Relaxed structures from a DFT study of interstitial F at the coincidence interface of RuAl(110) with N-terminated TiN(111)

They can include metastable forms and reference structures, such as a clean host or a free molecule. Learned potentials proposed many of the starting structures, and made any amorphous part.

A periodic cell (Al78FN84Ru78Ti63), relaxed in r2SCAN with the first 68 atoms held:
304
Lattice="-2.9827 8.4365 0 -17.8964 -4.2182 0 0.0428 -0.6317 20.9972" pbc="T T T"
Ti -6.276 -0.769 17.341
Ti -1.321 0.802 17.264
Ti -15.205 1.019 17.34
Ti -4.257 1.421 17.283
Ti -18.213 1.636 17.342
Ti -11.225 5.445 17.327
Ti -3.301 6.458 17.33
Ti -16.229 -4.036 17.393
Ti -11.24 -2.417 17.398
Ti -17.233 -1.185 17.447
Ti -9.238 -0.168 17.371
Ti -12.188 0.432 17.402
Ti -7.21 2.055 17.411
Ti -16.2 3.789 17.416
Ti -5.223 4.242 17.444
Ti -8.235 4.855 17.353
Ti -6.272 7.06 17.384
Ti -14.247 -1.791 17.511
Ti -10.185 2.658 17.452
Ti -13.209 3.204 17.458
Ti -2.273 3.633 17.485
N -17.883 -4.485 18.329
N -19.894 1.172 18.316
N -3.921 3.05 18.325
N -17.866 3.3 18.32
N -6.909 3.782 18.322
N -18.877 -1.853 18.401
N -2.942 0.342 18.428
N -14.887 2.618 18.404
N -9.933 4.431 18.433
N -4.916 5.973 18.383
N -15.898 -2.361 18.492
N -10.828 -0.698 18.526
N -16.986 0.495 18.493
N -5.899 0.877 18.505
N -8.864 1.602 18.53
N -11.845 2.06 18.506
N -12.892 4.904 18.521
N -12.853 -2.908 18.565
N -7.933 -1.406 18.616
N -13.88 -0.031 18.613
N -7.905 6.545 18.618
Ru -12.301 -0.96 19.931
Ru -15.267 -0.964 19.99
Ru -9.402 -0.799 20.03
Ru -6.415 -0.804 19.986
Al -1.974 1.276 20.005
Ru -18.279 -0.886 20.083
Ru -3.489 -0.833 20.1
Al -13.861 1.266 20.127
Ru -9.4 3.31 20.069
Ru -12.399 3.364 20.076
Al -10.833 5.459 20.068
Al -16.813 -3.007 20.161
Al -10.811 -3.02 20.215
Al -19.839 1.221 20.199
Al -16.813 1.253 20.227
Al -10.934 1.277 20.153
Al -7.927 1.266 20.227
Al -4.974 1.277 20.187
Ru -18.278 3.332 20.22
Ru -3.528 3.348 20.229
Ru -15.349 3.351 20.187
Ru -6.46 3.392 20.171
Al -7.901 5.463 20.235
Al -4.966 5.511 20.235
Ru -3.383 7.598 20.181
Al -13.825 -3.034 20.267
Ru -9.453 6.104 1.149
Ru -18.401 -2.344 1.161
Ru -15.4 -2.347 1.217
Ru -12.374 -2.325 1.228
Al -16.862 -0.24 1.244
Al -13.9 -0.248 1.246
Ru -15.357 1.848 1.184
Ru -12.407 1.845 1.159
Ru -9.441 1.843 1.204
Ru -18.362 1.88 1.207
Ru -6.448 1.874 1.21
Ru -3.446 1.905 1.172
Al -10.914 3.974 1.205
Ru -12.377 6.12 1.182
Ru -6.467 6.104 1.24
Ru -3.467 6.094 1.209
Al -10.923 -0.235 1.26
Al -7.899 -0.231 1.266
Al -4.952 -0.22 1.261
Al -2.012 -0.228 1.254
Al -19.888 3.984 1.309
Al -16.852 3.986 1.325
Al -13.86 3.983 1.25
Al -7.967 3.981 1.267
Al -4.977 3.998 1.339
Al -1.922 3.998 1.262
Al -16.901 -2.33 3.311
Al -13.872 -2.331 3.345
Al -10.881 -2.337 3.339
Ru -18.363 -0.216 3.346
Ru -15.387 -0.223 3.337
Ru -12.395 -0.229 3.34
Ru -9.399 -0.232 3.339
Ru -6.419 -0.227 3.334
Ru -3.455 -0.217 3.343
Al -19.85 1.898 3.343
Al -16.862 1.894 3.337
Al -13.889 1.882 3.33
Al -10.917 1.875 3.321
Al -7.906 1.879 3.322
Al -4.923 1.892 3.323
Al -1.975 1.892 3.309
Ru -12.391 3.979 3.327
Ru -9.426 3.985 3.318
Al -10.898 6.094 3.319
Al -7.94 6.097 3.313
Al -4.939 6.105 3.337
Ru -0.483 -0.214 3.356
Ru -18.359 4.006 3.382
Ru -15.359 3.999 3.37
Ru -6.441 3.989 3.361
Ru -3.436 4 3.359
Ru -18.395 -2.317 5.417
Ru -15.384 -2.325 5.41
Ru -9.389 -2.343 5.438
Al -13.904 -0.217 5.446
Al -10.862 -0.217 5.426
Al -7.866 -0.223 5.435
Ru -12.395 1.885 5.429
Ru -9.371 1.889 5.397
Ru -6.396 1.893 5.448
Al -10.891 3.986 5.438
Al -7.903 3.998 5.436
Ru -9.385 6.104 5.418
Ru -6.425 6.113 5.427
Ru -12.354 -2.318 5.483
Al -16.879 -0.201 5.458
Al -4.928 -0.214 5.453
Al -1.981 -0.211 5.451
Ru -18.352 1.917 5.471
Ru -15.378 1.911 5.469
Ru -3.452 1.906 5.463
Al -19.845 4.013 5.482
Al -16.835 4.019 5.515
Al -13.875 3.999 5.5
Al -4.918 4.014 5.456
Al -1.963 4.023 5.466
Ru -3.442 6.128 5.456
Al -16.936 -2.3 7.408
Al -13.886 -2.298 7.443
Al -10.812 1.888 7.431
Ru -12.339 -0.163 7.512
Ru -9.317 -0.231 7.509
Al -13.913 1.915 7.549
Al -7.844 1.896 7.501
Al -1.997 1.911 7.537
Ru -9.351 3.995 7.548
Al -10.825 6.09 7.473
Al -7.914 6.105 7.505
Al -4.925 6.12 7.53
Al -10.808 -2.328 7.585
Ru -18.398 -0.156 7.594
Ru -15.399 -0.196 7.599
Ru -6.359 -0.226 7.619
Ru -3.459 -0.236 7.602
Ru -0.502 -0.221 7.564
Al -19.843 1.944 7.557
Al -4.921 1.909 7.578
Al -16.882 1.953 7.564
Ru -12.346 3.977 7.585
Ru -6.387 4.033 7.573
Ru -3.442 4.048 7.628
Ru -18.321 4.071 7.662
Ru -15.323 4.072 7.772
F -13.473 -1.766 9.472
Al -10.728 -0.237 9.509
Al -19.942 4.039 9.548
Ru -9.111 -2.352 9.642
Ru -18.374 -2.301 9.592
Ru -15.649 -2.302 9.551
Al -16.951 -0.16 9.567
Al -7.842 -0.195 9.554
Al -2.017 -0.159 9.58
Al -13.897 0.01 9.614
Ru -12.196 1.842 9.556
Ru -9.303 1.842 9.602
Al -10.762 3.936 9.577
Al -7.844 3.974 9.555
Al -4.875 3.969 9.637
Al -1.967 3.997 9.643
Al -4.949 -0.212 9.726
Ru -15.482 1.919 9.728
Ru -6.39 1.928 9.714
Ru -3.415 1.883 9.712
Al -13.7 3.754 9.729
Ru -18.455 2.009 9.799
Al -16.833 4.102 9.835
Ru -9.323 6.039 9.785
Ru -6.396 6.052 9.762
Ru -3.527 6.2 9.878
Ru -11.658 -2.486 10.173
N -7.907 -1.321 11.161
N -13.015 4.919 11.205
N -1.95 5.231 11.183
N -7.888 6.606 11.201
N -2.963 0.307 11.264
N -3.996 3.144 11.289
N -6.976 3.593 11.275
N -9.943 4.334 11.301
N -5.01 5.881 11.271
N -3.002 8.08 11.255
N -18.866 -1.66 11.391
N -11.009 -0.749 11.379
N -16.784 0.464 11.352
N -5.907 0.778 11.354
N -14.9 2.799 11.446
N -17.872 3.329 11.352
N -13.006 -3.076 11.5
N -15.875 -2.347 11.492
N -13.873 -0.2 11.488
N -8.94 1.418 11.475
N -11.944 2.161 11.489
Ti -9.579 -1.852 12.327
Ti -10.633 0.958 12.323
Ti -13.592 1.558 12.32
Ti -2.639 1.995 12.349
Ti -5.656 2.542 12.349
Ti -19.517 2.742 12.289
Ti -17.556 -2.823 12.377
Ti -16.541 2.132 12.399
Ti -8.632 3.148 12.369
Ti -3.665 4.757 12.404
Ti -6.607 5.363 12.421
Ti -4.617 7.612 12.4
Ti -14.583 -3.446 12.498
Ti -12.591 -1.291 12.485
Ti -15.542 -0.675 12.457
Ti -4.624 -0.243 12.474
Ti -18.535 -0.06 12.471
Ti -7.608 0.35 12.455
Ti -11.58 3.767 12.514
Ti -9.561 5.967 12.453
Ti -14.595 4.346 12.572
N -1.325 0.829 13.645
N -5.284 4.223 13.642
N -8.259 4.829 13.65
N -3.301 6.443 13.616
N -6.282 7.029 13.642
N -16.238 -4.03 13.693
N -11.238 -2.385 13.72
N -17.213 -1.196 13.7
N -6.286 -0.798 13.68
N -9.274 -0.2 13.69
N -12.244 0.407 13.737
N -15.209 1.024 13.715
N -4.295 1.438 13.662
N -18.21 1.641 13.652
N -7.271 2.018 13.679
N -10.267 2.627 13.692
N -13.225 3.22 13.741
N -2.307 3.649 13.655
N -11.257 5.474 13.658
N -14.235 -1.809 13.77
N -16.207 3.811 13.768
Ti -17.874 -4.553 14.819
Ti -2.979 0.256 14.847
Ti -18.892 -1.721 14.87
Ti -7.92 -1.331 14.895
Ti -10.873 -0.731 14.921
Ti -16.879 0.477 14.911
Ti -5.959 0.874 14.892
Ti -19.868 1.105 14.865
Ti -8.933 1.5 14.92
Ti -11.921 2.097 14.938
Ti -14.871 2.688 14.947
Ti -3.95 3.103 14.862
Ti -17.866 3.274 14.895
Ti -6.938 3.702 14.866
Ti -9.914 4.33 14.899
Ti -12.89 4.948 14.936
Ti -4.989 5.921 14.872
Ti -7.949 6.531 14.888
Ti -12.905 -2.91 15.004
Ti -15.906 -2.304 14.954
Ti -13.888 -0.137 14.952
N -1.652 -0.857 16.05
N -14.543 -3.44 16.139
N -17.546 -2.857 16.068
N -9.573 -1.831 16.149
N -4.622 -0.261 16.105
N -18.546 -0.068 16.106
N -7.602 0.371 16.14
N -2.637 1.973 16.056
N -16.546 2.153 16.116
N -5.612 2.577 16.083
N -19.54 2.785 16.059
N -8.592 3.185 16.111
N -11.562 3.766 16.132
N -3.627 4.774 16.06
N -6.602 5.393 16.079
N -9.574 5.999 16.108
N -12.559 -1.251 16.195
N -15.553 -0.681 16.177
N -10.57 0.975 16.154
N -13.548 1.542 16.154
N -14.53 4.36 16.161

A periodic cell (Al78FN84Ru78Ti63), relaxed in r2SCAN with the first 68 atoms held:
304
Lattice="-2.9827 8.4365 0 -17.8964 -4.2182 0 0.0428 -0.6317 20.9972" pbc="T T T"
Ti -6.276 -0.769 17.341
Ti -1.321 0.802 17.264
Ti -15.205 1.019 17.34
Ti -4.257 1.421 17.283
Ti -18.213 1.636 17.342
Ti -11.225 5.445 17.327
Ti -3.301 6.458 17.33
Ti -16.229 -4.036 17.393
Ti -11.24 -2.417 17.398
Ti -17.233 -1.185 17.447
Ti -9.238 -0.168 17.371
Ti -12.188 0.432 17.402
Ti -7.21 2.055 17.411
Ti -16.2 3.789 17.416
Ti -5.223 4.242 17.444
Ti -8.235 4.855 17.353
Ti -6.272 7.06 17.384
Ti -14.247 -1.791 17.511
Ti -10.185 2.658 17.452
Ti -13.209 3.204 17.458
Ti -2.273 3.633 17.485
N -17.883 -4.485 18.329
N -19.894 1.172 18.316
N -3.921 3.05 18.325
N -17.866 3.3 18.32
N -6.909 3.782 18.322
N -18.877 -1.853 18.401
N -2.942 0.342 18.428
N -14.887 2.618 18.404
N -9.933 4.431 18.433
N -4.916 5.973 18.383
N -15.898 -2.361 18.492
N -10.828 -0.698 18.526
N -16.986 0.495 18.493
N -5.899 0.877 18.505
N -8.864 1.602 18.53
N -11.845 2.06 18.506
N -12.892 4.904 18.521
N -12.853 -2.908 18.565
N -7.933 -1.406 18.616
N -13.88 -0.031 18.613
N -7.905 6.545 18.618
Ru -12.301 -0.96 19.931
Ru -15.267 -0.964 19.99
Ru -9.402 -0.799 20.03
Ru -6.415 -0.804 19.986
Al -1.974 1.276 20.005
Ru -18.279 -0.886 20.083
Ru -3.489 -0.833 20.1
Al -13.861 1.266 20.127
Ru -9.4 3.31 20.069
Ru -12.399 3.364 20.076
Al -10.833 5.459 20.068
Al -16.813 -3.007 20.161
Al -10.811 -3.02 20.215
Al -19.839 1.221 20.199
Al -16.813 1.253 20.227
Al -10.934 1.277 20.153
Al -7.927 1.266 20.227
Al -4.974 1.277 20.187
Ru -18.278 3.332 20.22
Ru -3.528 3.348 20.229
Ru -15.349 3.351 20.187
Ru -6.46 3.392 20.171
Al -7.901 5.463 20.235
Al -4.966 5.511 20.235
Ru -3.383 7.598 20.181
Al -13.825 -3.034 20.267
Ru -9.466 6.081 1.148
Ru -18.413 -2.378 1.168
Ru -15.416 -2.378 1.219
Ru -12.389 -2.351 1.226
Al -16.876 -0.27 1.237
Al -13.918 -0.275 1.241
Ru -18.375 1.849 1.204
Ru -15.368 1.819 1.176
Ru -12.418 1.817 1.152
Ru -9.453 1.817 1.2
Ru -6.461 1.845 1.213
Ru -3.457 1.872 1.184
Al -13.867 3.957 1.236
Al -10.925 3.951 1.2
Ru -12.389 6.097 1.181
Ru -6.48 6.075 1.243
Ru -3.482 6.064 1.214
Al -10.938 -0.261 1.255
Al -7.917 -0.256 1.269
Al -2.029 -0.259 1.261
Al -4.966 -0.248 1.269
Al -19.905 3.949 1.31
Al -16.872 3.955 1.317
Al -7.988 3.955 1.263
Al -4.99 3.965 1.336
Al -1.933 3.965 1.259
Al -16.926 -2.396 3.331
Al -13.913 -2.39 3.34
Al -10.906 -2.386 3.325
Ru -18.372 -0.282 3.34
Ru -15.412 -0.282 3.338
Ru -12.427 -0.279 3.334
Ru -9.437 -0.28 3.344
Ru -6.453 -0.275 3.34
Al -19.879 1.831 3.348
Al -16.883 1.837 3.313
Al -13.912 1.828 3.312
Al -10.946 1.826 3.315
Al -7.95 1.827 3.324
Al -4.944 1.837 3.336
Al -1.988 1.831 3.334
Ru -15.378 3.942 3.337
Ru -12.414 3.935 3.308
Ru -9.461 3.935 3.318
Ru -6.486 3.934 3.346
Ru -3.46 3.935 3.35
Al -10.926 6.05 3.317
Al -7.987 6.047 3.311
Ru -3.479 -0.272 3.363
Ru -18.392 3.942 3.372
Al -4.962 6.041 3.35
Ru -3.496 8.157 3.363
Ru -15.42 -2.403 5.434
Ru -12.401 -2.396 5.427
Al -10.936 -0.285 5.437
Ru -18.362 1.828 5.444
Ru -15.413 1.818 5.443
Ru -12.444 1.821 5.417
Ru -9.434 1.821 5.404
Ru -6.458 1.806 5.44
Al -16.849 3.942 5.442
Al -10.958 3.919 5.44
Al -7.96 3.919 5.444
Al -5.005 3.931 5.401
Al -1.943 3.937 5.425
Ru -12.422 6.03 5.428
Ru -9.454 6.025 5.434
Ru -6.496 6.042 5.412
Ru -18.408 -2.414 5.47
Al -16.92 -0.3 5.486
Al -13.924 -0.297 5.451
Al -7.936 -0.298 5.45
Al -4.988 -0.291 5.46
Al -1.994 -0.307 5.488
Ru -3.476 1.823 5.494
Al -19.904 3.919 5.473
Al -13.906 3.925 5.457
Ru -3.476 6.014 5.484
Al -10.92 1.799 7.436
Ru -3.498 3.747 7.419
Al -16.927 -2.405 7.518
Al -13.88 -2.387 7.473
Al -10.892 -2.41 7.524
Ru -9.436 -0.312 7.532
Al -19.807 1.842 7.52
Al -13.96 1.804 7.527
Al -7.937 1.793 7.492
Ru -18.325 3.937 7.529
Al -10.941 6.008 7.517
Al -7.994 5.998 7.509
Al -5.057 6.013 7.477
Ru -3.533 -0.35 7.606
Ru -15.424 -0.291 7.586
Ru -12.419 -0.288 7.574
Ru -6.459 -0.337 7.621
Al -5.029 1.749 7.588
Al -1.968 1.729 7.604
Al -16.911 1.804 7.561
Ru -15.369 3.926 7.619
Ru -12.44 3.896 7.604
Ru -9.461 3.909 7.552
Ru -6.437 3.907 7.58
Ru -18.485 -0.288 7.67
Ru -3.493 8.053 7.659
F -3.519 4.795 9.372
Al -7.978 -0.337 9.533
Al -8.005 3.819 9.527
Al -19.722 4.078 9.469
Ru -12.467 -2.433 9.601
Ru -15.392 -2.348 9.604
Al -16.922 -0.351 9.57
Al -10.898 -0.361 9.56
Al -2.172 -0.355 9.587
Al -13.889 -0.248 9.592
Ru -9.407 1.743 9.608
Ru -12.324 1.822 9.564
Al -10.885 3.88 9.616
Al -16.906 3.955 9.623
Ru -18.349 -2.505 9.671
Ru -9.412 -2.456 9.673
Al -5.042 -0.338 9.711
Ru -15.462 1.825 9.729
Ru -6.49 1.777 9.716
Ru -3.476 1.766 9.69
Al -5.086 3.807 9.719
Ru -18.437 1.906 9.839
Al -13.883 3.889 9.791
Ru -6.609 5.839 9.758
Ru -9.478 5.968 9.812
Al -1.87 3.774 9.865
Ru -3.281 6.561 10.37
N -7.939 -1.352 11.186
N -6.946 3.672 11.19
N -5.053 5.939 11.227
N -7.939 6.633 11.191
N -17.832 -4.346 11.26
N -2.954 0.307 11.289
N -16.754 0.535 11.255
N -19.778 1.001 11.266
N -3.983 3.164 11.266
N -17.832 3.362 11.312
N -9.95 4.336 11.295
N -18.862 -1.578 11.395
N -10.914 -0.757 11.428
N -5.91 0.787 11.384
N -14.856 2.85 11.387
N -12.898 4.867 11.376
N -12.864 -2.948 11.473
N -15.856 -2.28 11.497
N -13.83 -0.173 11.48
N -8.94 1.451 11.472
N -11.914 2.175 11.463
Ti -10.614 0.975 12.348
Ti -13.557 1.589 12.31
Ti -2.648 2.01 12.346
Ti -19.472 2.8 12.31
Ti -14.516 -3.387 12.415
Ti -17.529 -2.779 12.396
Ti -9.57 -1.846 12.415
Ti -15.509 -0.616 12.446
Ti -7.611 0.364 12.412
Ti -16.493 2.188 12.356
Ti -5.656 2.563 12.35
Ti -8.625 3.167 12.38
Ti -3.639 4.796 12.433
Ti -6.584 5.431 12.428
Ti -4.601 7.647 12.359
Ti -12.53 -1.241 12.47
Ti -4.631 -0.222 12.476
Ti -18.541 -0.006 12.53
Ti -11.57 3.794 12.52
Ti -14.509 4.417 12.523
Ti -9.573 5.986 12.457
N -5.276 4.254 13.63
N -8.244 4.852 13.646
N -3.286 6.481 13.624
N -16.207 -3.992 13.69
N -14.201 -1.789 13.747
N -17.186 -1.161 13.705
N -6.282 -0.782 13.687
N -9.242 -0.179 13.714
N -12.214 0.44 13.739
N -1.319 0.861 13.653
N -15.196 1.062 13.694
N -4.287 1.462 13.653
N -18.177 1.69 13.653
N -7.258 2.041 13.664
N -10.229 2.639 13.712
N -13.206 3.234 13.744
N -2.3 3.667 13.663
N -16.194 3.85 13.739
N -11.224 5.472 13.699
N -6.272 7.063 13.652
N -11.212 -2.373 13.752
Ti -17.861 -4.529 14.83
Ti -2.969 0.276 14.846
Ti -15.874 -2.281 14.944
Ti -18.878 -1.684 14.885
Ti -7.902 -1.315 14.907
Ti -10.857 -0.715 14.932
Ti -13.866 -0.122 14.937
Ti -16.847 0.51 14.914
Ti -5.944 0.898 14.88
Ti -19.854 1.128 14.881
Ti -8.904 1.513 14.914
Ti -11.893 2.103 14.94
Ti -14.855 2.709 14.93
Ti -3.938 3.127 14.858
Ti -17.845 3.305 14.881
Ti -6.928 3.73 14.864
Ti -9.889 4.337 14.911
Ti -4.978 5.944 14.872
Ti -7.948 6.537 14.899
Ti -12.881 -2.897 14.98
Ti -12.871 4.948 14.957
N -1.642 -0.843 16.049
N -14.528 -3.426 16.13
N -17.533 -2.842 16.065
N -4.618 -0.249 16.1
N -18.533 -0.052 16.109
N -7.589 0.377 16.143
N -13.541 1.553 16.148
N -2.631 1.984 16.054
N -16.535 2.175 16.112
N -5.606 2.588 16.08
N -19.528 2.805 16.059
N -8.578 3.189 16.114
N -11.554 3.767 16.14
N -3.621 4.787 16.062
N -6.593 5.405 16.081
N -9.566 6.007 16.114
N -9.563 -1.825 16.155
N -12.55 -1.243 16.19
N -15.539 -0.667 16.173
N -10.557 0.982 16.158
N -14.524 4.367 16.158

A periodic cell (Al78FN84Ru78Ti63), relaxed in r2SCAN with the first 68 atoms held:
304
Lattice="-2.9827 8.4365 0 -17.8964 -4.2182 0 0.0428 -0.6317 20.9972" pbc="T T T"
Ti -6.276 -0.769 17.341
Ti -1.321 0.802 17.264
Ti -15.205 1.019 17.34
Ti -4.257 1.421 17.283
Ti -18.213 1.636 17.342
Ti -11.225 5.445 17.327
Ti -3.301 6.458 17.33
Ti -16.229 -4.036 17.393
Ti -11.24 -2.417 17.398
Ti -17.233 -1.185 17.447
Ti -9.238 -0.168 17.371
Ti -12.188 0.432 17.402
Ti -7.21 2.055 17.411
Ti -16.2 3.789 17.416
Ti -5.223 4.242 17.444
Ti -8.235 4.855 17.353
Ti -6.272 7.06 17.384
Ti -14.247 -1.791 17.511
Ti -10.185 2.658 17.452
Ti -13.209 3.204 17.458
Ti -2.273 3.633 17.485
N -17.883 -4.485 18.329
N -19.894 1.172 18.316
N -3.921 3.05 18.325
N -17.866 3.3 18.32
N -6.909 3.782 18.322
N -18.877 -1.853 18.401
N -2.942 0.342 18.428
N -14.887 2.618 18.404
N -9.933 4.431 18.433
N -4.916 5.973 18.383
N -15.898 -2.361 18.492
N -10.828 -0.698 18.526
N -16.986 0.495 18.493
N -5.899 0.877 18.505
N -8.864 1.602 18.53
N -11.845 2.06 18.506
N -12.892 4.904 18.521
N -12.853 -2.908 18.565
N -7.933 -1.406 18.616
N -13.88 -0.031 18.613
N -7.905 6.545 18.618
Ru -12.301 -0.96 19.931
Ru -15.267 -0.964 19.99
Ru -9.402 -0.799 20.03
Ru -6.415 -0.804 19.986
Al -1.974 1.276 20.005
Ru -18.279 -0.886 20.083
Ru -3.489 -0.833 20.1
Al -13.861 1.266 20.127
Ru -9.4 3.31 20.069
Ru -12.399 3.364 20.076
Al -10.833 5.459 20.068
Al -16.813 -3.007 20.161
Al -10.811 -3.02 20.215
Al -19.839 1.221 20.199
Al -16.813 1.253 20.227
Al -10.934 1.277 20.153
Al -7.927 1.266 20.227
Al -4.974 1.277 20.187
Ru -18.278 3.332 20.22
Ru -3.528 3.348 20.229
Ru -15.349 3.351 20.187
Ru -6.46 3.392 20.171
Al -7.901 5.463 20.235
Al -4.966 5.511 20.235
Ru -3.383 7.598 20.181
Al -13.825 -3.034 20.267
Ru -18.414 -2.34 1.161
Ru -15.41 -2.346 1.214
Ru -12.381 -2.322 1.221
Al -16.873 -0.24 1.244
Al -13.909 -0.247 1.238
Al -2.032 -0.223 1.249
Ru -15.363 1.847 1.176
Ru -12.41 1.846 1.152
Ru -9.445 1.847 1.202
Ru -18.372 1.879 1.204
Ru -6.459 1.88 1.215
Ru -3.459 1.912 1.175
Al -13.86 3.985 1.237
Al -10.916 3.978 1.2
Ru -12.381 6.125 1.177
Ru -9.461 6.109 1.151
Ru -6.483 6.109 1.24
Ru -3.479 6.097 1.206
Al -10.926 -0.233 1.254
Al -7.911 -0.226 1.269
Al -4.969 -0.215 1.264
Al -19.902 3.987 1.3
Al -16.862 3.986 1.311
Al -7.979 3.986 1.269
Al -4.99 4.003 1.344
Al -1.935 4.002 1.265
Al -16.915 -2.323 3.317
Al -13.896 -2.334 3.329
Al -10.887 -2.334 3.32
Ru -18.383 -0.205 3.349
Ru -15.398 -0.227 3.335
Ru -12.404 -0.226 3.327
Ru -9.419 -0.224 3.346
Ru -6.449 -0.214 3.343
Ru -3.486 -0.2 3.343
Ru -0.517 -0.199 3.337
Al -19.872 1.908 3.341
Al -16.879 1.895 3.319
Al -13.893 1.881 3.306
Al -10.921 1.882 3.312
Al -7.935 1.89 3.334
Al -4.953 1.905 3.33
Al -1.993 1.906 3.322
Ru -15.365 3.995 3.333
Ru -12.396 3.99 3.306
Ru -9.445 3.997 3.323
Al -10.914 6.106 3.319
Al -7.97 6.112 3.326
Al -4.981 6.116 3.321
Ru -18.379 4.007 3.351
Ru -6.473 4 3.368
Ru -3.459 4.012 3.368
Ru -18.406 -2.283 5.432
Ru -15.387 -2.32 5.417
Ru -12.375 -2.322 5.42
Ru -9.419 -2.327 5.434
Al -13.883 -0.218 5.425
Al -10.902 -0.206 5.439
Al -2.023 -0.178 5.437
Ru -15.386 1.896 5.422
Ru -12.404 1.899 5.404
Ru -9.411 1.906 5.417
Al -19.908 4.022 5.41
Al -16.839 4.017 5.439
Al -13.884 4.001 5.449
Al -10.929 4.005 5.447
Ru -9.44 6.12 5.442
Ru -6.466 6.134 5.437
Ru -3.514 6.137 5.415
Al -16.892 -0.199 5.465
Al -7.918 -0.204 5.459
Al -4.977 -0.198 5.458
Ru -18.364 1.929 5.467
Ru -6.442 1.909 5.462
Ru -3.495 1.93 5.463
Al -7.951 4.018 5.452
Al -4.969 4.026 5.465
Al -1.981 4.04 5.487
Al -19.948 1.919 7.407
Al -10.885 1.897 7.446
Al -16.906 -2.266 7.474
Al -13.839 -2.304 7.479
Al -10.869 -2.319 7.534
Ru -15.346 -0.2 7.543
Ru -9.399 -0.214 7.549
Ru -0.535 -0.148 7.519
Al -16.844 1.914 7.544
Al -13.89 1.898 7.478
Al -7.911 1.914 7.523
Al -2.061 1.954 7.519
Ru -18.368 4.111 7.476
Al -10.923 6.115 7.523
Al -7.981 6.126 7.522
Al -4.972 6.167 7.542
Ru -12.377 -0.208 7.559
Ru -6.435 -0.211 7.636
Ru -3.523 -0.212 7.59
Al -4.984 1.93 7.585
Ru -15.362 4.016 7.594
Ru -12.416 3.996 7.595
Ru -9.425 4.021 7.577
Ru -6.453 4.056 7.584
Ru -3.498 4.089 7.64
Ru -18.376 -0.133 7.662
F -19.332 2.641 9.189
Al -16.717 -0.327 9.535
Al -10.874 -0.256 9.548
Al -2.072 -0.109 9.537
Al -17.101 -4.157 9.578
Ru -15.402 -2.37 9.57
Ru -12.441 -2.368 9.621
Ru -18.478 -2.188 9.567
Al -13.842 -0.218 9.579
Al -7.944 -0.21 9.569
Ru -12.292 1.898 9.564
Ru -9.375 1.856 9.632
Ru -15.279 1.956 9.636
Al -16.87 3.981 9.636
Al -10.871 3.972 9.596
Al -7.924 3.988 9.58
Al -4.97 3.973 9.646
Al -2.073 4.054 9.65
Ru -9.366 -2.343 9.713
Al -5.031 -0.192 9.712
Ru -6.451 1.941 9.729
Ru -3.47 1.914 9.709
Al -13.818 4.005 9.759
Ru -9.457 6.056 9.815
Ru -6.537 6.085 9.767
Ru -3.775 6.231 9.931
Ru -18.016 1.577 10.321
N -7.94 -1.33 11.174
N -2.013 5.237 11.187
N -7.948 6.592 11.202
N -2.96 0.303 11.265
N -4.008 3.147 11.308
N -17.795 3.358 11.334
N -6.992 3.595 11.277
N -20.822 3.796 11.282
N -9.945 4.326 11.285
N -5.104 5.874 11.315
N -18.857 -1.69 11.43
N -10.923 -0.785 11.387
N -16.771 0.392 11.366
N -5.914 0.773 11.351
N -14.841 2.803 11.418
N -12.894 4.86 11.364
N -12.85 -2.984 11.472
N -15.85 -2.36 11.501
N -13.854 -0.188 11.471
N -8.928 1.409 11.468
N -11.914 2.138 11.473
Ti -10.617 0.951 12.35
Ti -13.552 1.555 12.337
Ti -5.662 2.54 12.344
Ti -19.454 2.733 12.338
Ti -14.495 -3.437 12.415
Ti -17.523 -2.836 12.371
Ti -9.57 -1.864 12.426
Ti -15.529 -0.659 12.442
Ti -2.642 1.978 12.351
Ti -16.478 2.165 12.356
Ti -8.637 3.142 12.384
Ti -3.65 4.757 12.403
Ti -6.614 5.361 12.449
Ti -4.593 7.595 12.368
Ti -12.533 -1.263 12.456
Ti -4.626 -0.252 12.469
Ti -18.532 -0.069 12.451
Ti -7.611 0.343 12.453
Ti -11.58 3.773 12.505
Ti -14.508 4.386 12.544
Ti -9.57 5.968 12.464
N -1.316 0.815 13.644
N -3.295 6.436 13.62
N -16.216 -4.039 13.686
N -11.214 -2.384 13.747
N -14.209 -1.816 13.743
N -17.201 -1.21 13.707
N -6.28 -0.801 13.687
N -9.25 -0.196 13.715
N -12.217 0.415 13.738
N -15.193 1.023 13.717
N -4.293 1.433 13.659
N -18.18 1.626 13.657
N -7.264 2.014 13.683
N -10.237 2.616 13.714
N -13.203 3.216 13.748
N -2.3 3.641 13.661
N -16.185 3.818 13.747
N -5.289 4.218 13.65
N -8.263 4.823 13.664
N -11.23 5.454 13.695
N -6.284 7.031 13.651
Ti -17.867 -4.562 14.825
Ti -2.974 0.248 14.843
Ti -15.872 -2.333 14.944
Ti -18.885 -1.735 14.886
Ti -7.904 -1.328 14.909
Ti -10.862 -0.729 14.925
Ti -13.861 -0.15 14.947
Ti -16.865 0.473 14.909
Ti -5.949 0.871 14.887
Ti -19.87 1.094 14.882
Ti -8.918 1.489 14.928
Ti -11.895 2.089 14.938
Ti -14.856 2.683 14.939
Ti -3.952 3.09 14.873
Ti -17.849 3.276 14.886
Ti -6.938 3.696 14.88
Ti -9.904 4.32 14.911
Ti -4.992 5.918 14.876
Ti -7.957 6.522 14.9
Ti -12.876 -2.914 14.986
Ti -12.872 4.933 14.954
N -1.645 -0.859 16.049
N -14.527 -3.444 16.131
N -17.532 -2.86 16.061
N -4.618 -0.263 16.105
N -18.537 -0.072 16.105
N -7.593 0.367 16.147
N -2.632 1.969 16.053
N -16.536 2.151 16.112
N -5.614 2.575 16.084
N -19.528 2.782 16.057
N -8.588 3.179 16.119
N -11.559 3.758 16.143
N -3.625 4.768 16.062
N -6.6 5.39 16.084
N -9.571 5.996 16.116
N -9.567 -1.833 16.155
N -12.551 -1.255 16.192
N -15.541 -0.684 16.169
N -10.564 0.971 16.162
N -13.544 1.538 16.15
N -14.523 4.355 16.159
